Relaxed structures: In0.25Ga0.75As/In0.25Al0.75As on In0.25Ga0.75As(001)

Each layer is strained to the substrate's lattice, and an alloy is one quasirandom cell.

A superlattice of the two layers (Al17As48Ga17In14), relaxed in r2SCAN:
96
Lattice="8.1459 0 0 0 8.1459 0 0 0 34.6" pbc="T T T"
Ga 4.158 0.005 0.738
In 8.082 0.006 0.716
Ga 8.071 4.068 0.722
Ga 4.139 4.067 0.766
As 2.021 4.067 2.003
As 2.136 0.006 2.073
As 6.115 4.063 2.249
As 6.031 0.012 2.318
In 2.046 2.057 3.641
In 2.046 6.09 3.628
Ga 6.095 2.051 3.697
Ga 6.096 6.096 3.652
As 4.171 6.097 5.133
As 8.046 6.11 5.114
As 4.15 2.046 5.175
As 8.065 2.035 5.155
Ga 4.116 4.09 6.521
Ga 8.097 4.091 6.518
Ga 4.118 8.125 6.524
Ga 8.099 8.126 6.52
As 2.045 4.161 7.827
As 2.035 8.054 7.846
As 6.111 -0.001 7.972
As 6.095 4.073 7.954
In 2.056 2.045 9.339
Ga 6.096 2.049 9.344
Ga 2.054 6.095 9.322
Ga 6.099 6.097 9.339
As 8.141 6.027 10.688
As 4.18 2.023 10.846
As 8.043 2.123 10.78
As 4.089 6.119 10.756
Ga 4.115 4.092 12.165
Ga 8.092 4.098 12.193
Ga 4.131 8.123 12.216
In 8.1 8.122 12.226
As 2.047 4.077 13.47
As 2.144 8.143 13.605
As 6.081 4.099 13.651
As 6.015 8.128 13.783
In 2.078 2.081 15.127
Ga 6.066 2.078 15.094
In 2.079 6.067 15.137
Ga 6.064 6.073 15.126
As 8.031 2.139 16.53
As 8.035 6.007 16.549
As 4.191 2.059 16.664
As 4.187 6.09 16.685
Al 4.153 0.006 18.029
In 8.069 0.005 18.013
Al 8.067 4.068 18.02
Al 4.142 4.068 18.065
As 2.02 4.068 19.291
As 2.131 0.006 19.367
As 6.116 4.063 19.547
As 6.013 0.013 19.62
In 2.045 2.058 20.943
In 2.046 6.09 20.93
Al 6.098 6.097 20.946
Al 6.097 2.052 20.989
As 4.177 6.099 22.437
As 8.042 6.11 22.418
As 4.157 2.046 22.477
As 8.059 2.036 22.457
Al 4.109 4.089 23.819
Al 8.101 4.09 23.816
Al 4.112 8.128 23.82
Al 8.105 8.129 23.817
As 2.041 4.171 25.122
As 2.034 8.048 25.139
As 6.095 4.074 25.248
As 6.11 -0.001 25.264
In 2.056 2.045 26.636
Al 6.095 2.046 26.636
Al 2.051 6.099 26.627
Al 6.096 6.099 26.635
As 8.138 6.016 27.983
As 4.185 2.024 28.149
As 8.037 2.128 28.078
As 4.084 6.119 28.055
Al 4.112 4.093 29.466
Al 8.096 4.096 29.5
Al 4.121 8.124 29.511
In 8.093 8.12 29.524
As 2.048 4.077 30.765
As 6.081 4.096 30.949
As 2.139 8.143 30.904
As 6 8.129 31.089
In 2.077 2.083 32.433
Al 6.073 2.079 32.391
In 2.079 6.065 32.443
Al 6.073 6.071 32.424
As 8.029 2.136 33.83
As 8.035 6.011 33.85
As 4.199 2.056 33.958
As 4.195 6.09 33.98
